Relaxed point defects in Fe5Ge2 (R-3m)

Each is one defect in a periodic cell, named by the atoms that it adds and removes. Nearby atoms may have rearranged, and its site needn't be the most stable one. Unless it was free, the lattice is the bulk crystal's, which may come from another functional.

One Fe vacancy (Fe69Ge28, net moment 166.3 μB), relaxed in r2SCAN:
97
Lattice="10.187 3.5289 0 -2.0374 -10.5867 0 8.1496 2.3526 -11.7938" pbc="T T T"
Fe 6.139 -8.194 -11.718
Fe 8.141 -4.713 -11.743
Fe 16.355 2.276 -11.724
Fe 12.188 -4.688 -11.619
Ge 14.271 1.187 -10.85
Ge 6.035 -5.862 -10.758
Ge 10.183 1.199 -10.8
Ge 10.147 -5.918 -10.703
Ge 8.254 -2.348 -10.717
Ge 12.236 -2.309 -10.724
Ge 16.363 4.704 -10.622
Fe 6.154 -3.486 -10.284
Fe 12.227 0.043 -10.317
Fe 14.312 3.579 -10.299
Fe 8.075 -7.041 -10.202
Fe 8.179 0.008 -10.159
Fe 10.265 -3.571 -10.143
Fe 14.215 -3.564 -10.125
Fe 14.257 -1.14 -9.375
Fe 12.233 2.367 -9.355
Fe 10.236 -1.147 -9.309
Fe 8.139 -4.691 -9.244
Fe 6.154 -1.175 -9.235
Fe 8.141 2.367 -9.185
Fe 12.241 -4.743 -9.113
Fe 14.275 1.187 -8.479
Fe 6.033 -5.852 -8.354
Fe 10.204 1.226 -8.389
Fe 10.149 -5.926 -8.311
Fe 8.23 -2.325 -8.316
Fe 12.265 -2.348 -8.287
Fe 6.165 1.137 -8.229
Ge 6.094 -3.484 -7.69
Ge 12.251 0.083 -7.724
Ge 14.276 3.473 -7.691
Ge 8.073 -7.013 -7.572
Ge 4.071 -7.121 -7.462
Ge 10.22 -3.592 -7.519
Ge 8.246 0.016 -7.516
Fe 4.02 -4.707 -6.818
Fe 10.302 -1.201 -6.759
Fe 12.202 2.413 -6.809
Fe 8.093 -4.65 -6.741
Fe 6.163 -1.166 -6.737
Fe 12.219 -4.836 -6.598
Fe 8.177 2.365 -6.593
Fe 4.057 -2.328 -6.03
Fe 10.062 -5.878 -5.865
Fe 6.063 -5.822 -5.916
Fe 8.221 -2.312 -5.882
Fe 10.236 1.162 -5.935
Fe 12.254 -2.453 -5.827
Fe 6.172 1.154 -5.803
Fe 6.099 -3.454 -5.175
Fe 12.252 -0.024 -5.175
Fe 4.04 0.028 -5.146
Fe 8.023 -7.083 -5.029
Fe 10.187 -3.556 -4.998
Fe 8.237 0.025 -4.99
Fe 4.115 -7.098 -4.937
Ge 4.07 -4.687 -4.262
Ge 12.184 2.369 -4.279
Ge 8.089 -4.654 -4.234
Ge 10.274 -1.223 -4.203
Ge 6.134 -1.142 -4.232
Ge 1.994 -8.274 -4.095
Ge 8.117 2.307 -3.981
Fe 4.055 -2.313 -3.596
Fe 6.062 -5.856 -3.458
Fe 10.225 1.133 -3.469
Fe 2.091 -5.937 -3.379
Fe 10.069 -5.888 -3.426
Fe 8.196 -2.302 -3.443
Fe 6.057 1.133 -3.37
Fe 6.094 -3.437 -2.668
Fe 2.111 -3.572 -2.625
Fe 3.968 -0.028 -2.601
Fe 8.082 -7.073 -2.521
Fe 10.185 -3.535 -2.465
Fe 8.158 0.011 -2.495
Fe 4.064 -7.119 -2.442
Fe 4.198 -4.749 -1.584
Fe 7.973 -4.711 -1.588
Fe 1.918 -1.247 -1.616
Fe 6.087 -1.097 -1.61
Fe 10.271 -1.071 -1.55
Fe 2.058 -8.346 -1.49
Ge 4.053 -2.344 -1.205
Ge 6.09 -6.255 -1.081
Ge 8.186 -2.334 -1.069
Ge 9.905 1.343 -1.09
Ge -0.085 -9.407 -1.044
Ge 2.067 -5.915 -0.989
Ge 6.374 1.299 -1.028
Fe 6.077 -3.584 -0.174
Fe 2.022 -3.478 -0.114
Fe 4.114 0.015 -0.115

One Ge vacancy (Fe70Ge27, net moment 171.3 μB), relaxed in r2SCAN:
97
Lattice="10.187 3.5289 0 -2.0374 -10.5867 0 8.1496 2.3526 -11.7938" pbc="T T T"
Fe 12.064 -4.661 -11.753
Fe 6.221 -8.151 -11.712
Fe 8.128 -4.704 -11.658
Fe 16.292 4.7 -11.059
Ge 14.285 1.16 -10.881
Ge 12.186 -2.384 -10.763
Ge 8.196 -2.257 -10.782
Ge 10.218 1.207 -10.783
Ge 10.194 -5.965 -10.712
Ge 6.019 -5.912 -10.668
Fe 12.239 -0.016 -10.361
Fe 6.163 -3.552 -10.287
Fe 10.122 -3.58 -10.178
Fe 8.1 0.111 -10.192
Fe 14.358 3.536 -10.244
Fe 8.12 -7.026 -10.131
Fe 14.196 -3.665 -10.116
Fe 14.216 -1.191 -9.377
Fe 10.202 -1.136 -9.367
Fe 12.266 2.308 -9.396
Fe 6.148 -1.21 -9.317
Fe 8.11 -4.71 -9.163
Fe 12.145 -4.744 -9.233
Fe 8.162 2.382 -9.185
Fe 6.119 1.156 -8.58
Fe 14.284 1.146 -8.501
Fe 12.196 -2.381 -8.357
Fe 8.231 -2.313 -8.385
Fe 10.227 1.221 -8.368
Fe 10.121 -5.993 -8.283
Fe 5.986 -5.839 -8.246
Ge 6.137 -3.445 -7.684
Ge 12.28 0.018 -7.737
Ge 14.311 3.469 -7.69
Ge 8.193 0.028 -7.594
Ge 4.007 -7.157 -7.504
Ge 8.039 -7.024 -7.476
Ge 10.149 -3.58 -7.539
Fe 4.111 -4.746 -6.83
Fe 6.159 -1.151 -6.829
Fe 10.274 -1.161 -6.818
Fe 12.225 2.403 -6.836
Fe 12.154 -4.792 -6.725
Fe 8.059 -4.652 -6.629
Fe 8.122 2.317 -6.628
Fe 4.116 -2.348 -6.056
Fe 6.075 1.142 -5.969
Fe 12.24 -2.417 -5.913
Fe 8.194 -2.256 -5.944
Fe 10.24 1.191 -5.919
Fe 6.076 -5.942 -5.804
Fe 10.092 -5.856 -5.838
Fe 6.15 -3.538 -5.163
Fe 4.04 -0.006 -5.172
Fe 12.293 -0.008 -5.212
Fe 8.19 0.098 -5.074
Fe 4.06 -7.143 -5
Fe 8.106 -7.076 -4.97
Fe 10.151 -3.49 -5.007
Ge 4.079 -4.744 -4.274
Ge 6.15 -1.162 -4.35
Ge 10.274 -1.111 -4.275
Ge 12.237 2.348 -4.275
Ge 1.968 -8.272 -4.215
Ge 8.126 -4.684 -4.126
Ge 8.146 2.386 -4.023
Fe 4.128 -2.356 -3.628
Fe 2.037 -5.937 -3.466
Fe 8.229 -2.268 -3.503
Fe 6.061 1.146 -3.463
Fe 10.129 -5.882 -3.407
Fe 10.255 1.202 -3.421
Fe 6.077 -5.816 -3.345
Fe 2.16 -3.573 -2.686
Fe 3.985 -0.05 -2.657
Fe 6.156 -3.398 -2.642
Fe 8.196 0.048 -2.594
Fe 4.057 -7.09 -2.54
Fe 8.12 -7.02 -2.509
Fe 10.189 -3.533 -2.451
Fe 6.129 -0.999 -1.68
Fe 2.109 -8.365 -1.563
Fe 4.232 -4.768 -1.581
Fe 1.917 -1.276 -1.59
Fe 10.284 -0.996 -1.607
Fe 8.002 -4.712 -1.499
Ge 4.11 -2.334 -1.237
Ge 2.021 -5.915 -1.084
Ge 8.198 -2.323 -1.118
Ge 6.458 1.372 -1.062
Ge -0.022 -9.402 -1.027
Ge 6.097 -6.297 -0.985
Ge 9.83 1.418 -1.048
Fe 2.027 -3.456 -0.18
Fe 4.162 0.008 -0.172
Fe 6.079 -3.618 -0.148
Fe 8.176 -0.128 -0.027
